Relaxed structures: P6/mmm TaB2(0001) on Fm-3m ThN(100)

5 cells of TaB2(0001) on 3 of ThN(100), with [1-100] along [001]; the film is strained by +0.5% and −3.3% in the plane and +1.5% along its normal. The learned potential PET-MAD placed the film on the substrate, for up to three pairs of terminations. DFT then relaxed up to 6 Å on each side of the interface, with the rest of the substrate held and the rest of the film rigid, and the same atoms of each slab alone.

The interface (40 B, 15 N, 20 Ta and 15 Th atoms), relaxed in r2SCAN+rVV10:
90
Lattice="3.649 3.649 0 -7.298 3.649 0 0 0 38.4" pbc="T T F"
Th -3.646 3.646 7.01
Th 0.003 3.646 7.01
Th -3.647 7.295 7.01
N -1.819 1.828 7.079
N -5.468 5.477 7.079
N -1.819 5.477 7.079
N -7.295 3.65 9.388
N -3.646 3.65 9.388
N 0.003 3.65 9.388
Th -1.822 1.822 9.53
Th -5.471 5.471 9.53
Th -1.822 5.471 9.53
Th 0 0 12.033
N -1.825 1.824 12.033
N 1.825 1.825 12.033
Th -3.649 3.649 12.033
Th 0 3.649 12.033
N -1.824 5.473 12.033
Th -1.815 1.814 14.619
Th -5.475 5.47 14.608
Th -1.836 5.479 14.618
N -3.649 3.647 14.741
N -0.003 3.65 14.738
N 0 0 14.759
N 1.835 1.835 16.888
N -1.905 1.874 16.917
N -1.755 5.407 16.916
Th 0.022 3.629 17.369
Th -3.674 3.665 17.376
Th -3.65 7.285 17.506
B -0.462 1.689 19.822
B -5.565 3.145 19.816
B 1.945 4.1 19.816
B -3.156 5.557 19.823
B -3.874 2.64 19.917
B -0.968 3.383 19.92
B -2.65 3.861 19.916
B 0.255 4.604 19.922
B -6.069 4.834 19.875
B -4.846 6.058 19.875
Ta -3.634 7.271 21.546
Ta -2.165 2.156 21.566
Ta 0.747 2.891 21.565
Ta -4.364 4.353 21.564
Ta -1.454 5.088 21.567
B -0.468 1.676 23.204
B -3.878 2.648 23.207
B -5.581 3.14 23.202
B -0.957 3.377 23.209
B -2.661 3.867 23.209
B 1.963 4.104 23.202
B 0.259 4.596 23.207
B -6.067 4.836 23.209
B -3.15 5.568 23.204
B -4.85 6.057 23.209
Ta -2.174 2.162 24.881
Ta 0.745 2.892 24.881
Ta -4.363 4.352 24.881
Ta -1.444 5.082 24.881
Ta -3.634 7.271 24.881
B -0.469 1.677 26.561
B -3.879 2.648 26.56
B -5.578 3.137 26.561
B -0.96 3.377 26.56
B -2.659 3.866 26.561
B 1.96 4.107 26.56
B 0.261 4.596 26.561
B -6.068 4.837 26.56
B -3.149 5.567 26.56
B -4.848 6.056 26.561
Ta -2.174 2.161 28.25
Ta 0.746 2.891 28.25
Ta -4.363 4.351 28.25
Ta -1.444 5.08 28.25
Ta -3.633 7.27 28.25
B -0.47 1.676 29.907
B -3.88 2.647 29.907
B -5.579 3.136 29.907
B -0.961 3.377 29.907
B -2.66 3.866 29.907
B 1.958 4.107 29.907
B 0.26 4.596 29.907
B -6.07 4.836 29.907
B -3.15 5.566 29.907
B -4.849 6.055 29.907
Ta -2.175 2.162 31.471
Ta 0.744 2.891 31.471
Ta -4.364 4.351 31.471
Ta -1.445 5.081 31.471
Ta -3.635 7.27 31.471

The strained slab of P6/mmm TaB2(0001) alone (40 B and 20 Ta atoms), relaxed in r2SCAN+rVV10:
60
Lattice="3.649 3.649 0 -7.298 3.649 0 0 0 25.6" pbc="T T F"
B -0.469 1.673 7.039
B -3.878 2.642 7.039
B -5.577 3.133 7.039
B -0.959 3.372 7.039
B -2.658 3.863 7.039
B 1.96 4.102 7.039
B 0.261 4.593 7.039
B -6.068 4.832 7.039
B -3.149 5.562 7.039
B -4.848 6.052 7.039
Ta -2.174 2.158 8.706
Ta 0.746 2.888 8.706
Ta -4.363 4.347 8.706
Ta -1.444 5.077 8.706
Ta -3.633 7.266 8.706
B -0.471 1.675 10.333
B -3.877 2.641 10.333
B -5.579 3.134 10.333
B -0.957 3.371 10.333
B -2.66 3.864 10.333
B 1.962 4.101 10.333
B 0.259 4.594 10.333
B -6.066 4.831 10.333
B -3.147 5.56 10.333
B -4.85 6.053 10.333
Ta -2.174 2.158 11.997
Ta 0.746 2.888 11.997
Ta -4.363 4.347 11.997
Ta -1.444 5.077 11.997
Ta -3.633 7.267 11.997
B -0.469 1.673 13.677
B -3.878 2.643 13.677
B -5.577 3.132 13.677
B -0.959 3.373 13.677
B -2.658 3.862 13.677
B 1.96 4.103 13.677
B 0.261 4.592 13.677
B -6.068 4.833 13.677
B -3.149 5.562 13.677
B -4.848 6.051 13.677
Ta -2.173 2.157 15.366
Ta 0.746 2.886 15.366
Ta -4.363 4.346 15.366
Ta -1.444 5.076 15.366
Ta -3.633 7.265 15.366
B -0.47 1.672 17.024
B -3.88 2.643 17.023
B -5.579 3.131 17.024
B -0.961 3.372 17.023
B -2.659 3.861 17.024
B 1.958 4.102 17.023
B 0.26 4.591 17.024
B -6.069 4.832 17.023
B -3.15 5.562 17.023
B -4.849 6.051 17.024
Ta -2.175 2.157 18.587
Ta 0.745 2.887 18.587
Ta -4.364 4.346 18.587
Ta -1.445 5.076 18.587
Ta -3.634 7.266 18.587

The interface (40 B, 15 N, 20 Ta and 15 Th atoms), relaxed in r2SCAN+rVV10:
90
Lattice="3.649 3.649 0 -7.298 3.649 0 0 0 38.4" pbc="T T F"
Th -3.646 3.646 7.006
Th 0.003 3.646 7.006
Th -3.647 7.295 7.006
N -1.819 1.828 7.075
N -5.468 5.477 7.075
N -1.819 5.477 7.075
N -7.295 3.65 9.384
N -3.646 3.65 9.384
N 0.003 3.65 9.384
Th -1.822 1.822 9.526
Th -5.471 5.471 9.526
Th -1.822 5.471 9.526
Th 0 0 12.029
N -1.825 1.824 12.029
N 1.825 1.825 12.029
Th -3.649 3.649 12.029
Th 0 3.649 12.029
N -1.824 5.473 12.029
Th 1.825 1.825 14.548
Th -1.83 1.839 14.606
N 0.016 3.643 14.575
N -3.665 3.655 14.575
Th -1.817 5.46 14.606
N 0 0 14.719
N 1.825 1.824 16.856
Th -3.647 3.649 17.137
Th 0.001 3.649 17.136
N -1.856 1.853 17.309
Th -7.297 3.649 17.263
N -1.79 5.444 17.308
Ta -2.078 2.079 19.535
Ta -1.566 5.217 19.537
Ta 0.772 2.881 20.054
Ta -4.416 4.415 20.054
Ta -7.295 3.648 20.177
B -3.871 2.648 21.42
B -0.997 3.423 21.419
B -2.647 3.872 21.42
B 0.227 4.648 21.42
B -0.528 1.74 21.56
B -5.555 3.12 21.561
B 1.911 4.176 21.561
B -6.08 4.862 21.619
B -3.116 5.556 21.56
B -4.862 6.084 21.619
Ta -2.197 2.2 23.213
Ta 0.72 2.928 23.221
Ta -7.295 3.648 23.234
Ta -4.364 4.368 23.221
Ta -1.447 5.096 23.213
B -0.482 1.703 24.883
B -3.891 2.674 24.882
B -5.591 3.163 24.883
B -0.972 3.404 24.882
B -2.671 3.892 24.883
B 1.947 4.133 24.882
B 0.248 4.622 24.883
B -6.081 4.863 24.882
B -3.162 5.593 24.882
B -4.861 6.082 24.883
Ta -2.187 2.188 26.562
Ta 0.732 2.918 26.562
Ta -7.295 3.648 26.562
Ta -4.376 4.378 26.562
Ta -1.457 5.108 26.562
B -0.483 1.703 28.229
B -3.892 2.673 28.229
B -5.591 3.162 28.229
B -0.972 3.403 28.229
B -2.672 3.892 28.229
B 1.947 4.133 28.229
B 0.247 4.622 28.229
B -6.081 4.863 28.229
B -3.162 5.593 28.229
B -4.862 6.081 28.229
Ta -2.186 2.186 29.894
Ta 0.733 2.916 29.894
Ta -4.375 4.375 29.894
Ta -1.456 5.105 29.894
Ta -3.645 7.294 29.894
B -0.481 1.7 31.547
B -3.887 2.672 31.547
B -5.59 3.159 31.547
B -0.967 3.402 31.547
B -2.671 3.889 31.547
B 1.952 4.132 31.547
B 0.249 4.619 31.547
B -6.076 4.862 31.547
B -3.157 5.591 31.547
B -4.86 6.079 31.547

The strained slab of P6/mmm TaB2(0001) alone (40 B and 20 Ta atoms), relaxed in r2SCAN+rVV10:
60
Lattice="3.649 3.649 0 -7.298 3.649 0 0 0 25.6" pbc="T T F"
Ta -2.184 2.189 7.04
Ta 0.735 2.919 7.041
Ta -7.292 3.649 7.041
Ta -4.373 4.379 7.041
Ta -1.454 5.109 7.04
B -0.481 1.704 8.573
B -3.887 2.675 8.573
B -5.59 3.164 8.573
B -0.967 3.405 8.573
B -2.671 3.894 8.573
B 1.952 4.134 8.573
B 0.248 4.624 8.573
B -6.076 4.864 8.573
B -3.157 5.594 8.573
B -4.86 6.083 8.573
Ta -2.184 2.189 10.243
Ta 0.735 2.919 10.243
Ta -7.292 3.649 10.243
Ta -4.373 4.379 10.243
Ta -1.454 5.109 10.243
B -0.479 1.704 11.924
B -3.889 2.675 11.924
B -5.588 3.164 11.924
B -0.969 3.405 11.924
B -2.668 3.894 11.924
B 1.95 4.135 11.924
B 0.251 4.623 11.924
B -6.078 4.864 11.924
B -3.159 5.594 11.924
B -4.858 6.083 11.924
Ta -2.184 2.19 13.603
Ta 0.735 2.919 13.603
Ta -7.293 3.649 13.603
Ta -4.373 4.379 13.603
Ta -1.454 5.109 13.603
B -0.48 1.704 15.27
B -3.889 2.675 15.27
B -5.589 3.163 15.27
B -0.97 3.404 15.27
B -2.669 3.893 15.27
B 1.95 4.134 15.27
B 0.25 4.623 15.27
B -6.078 4.864 15.27
B -3.159 5.594 15.27
B -4.859 6.083 15.27
Ta -2.183 2.187 16.936
Ta 0.736 2.917 16.936
Ta -7.291 3.647 16.936
Ta -4.372 4.376 16.936
Ta -1.453 5.106 16.936
B -0.478 1.701 18.588
B -3.884 2.673 18.588
B -5.587 3.161 18.588
B -0.965 3.403 18.588
B -2.668 3.89 18.588
B 1.955 4.133 18.588
B 0.251 4.62 18.588
B -6.073 4.863 18.588
B -3.154 5.593 18.588
B -4.857 6.08 18.588
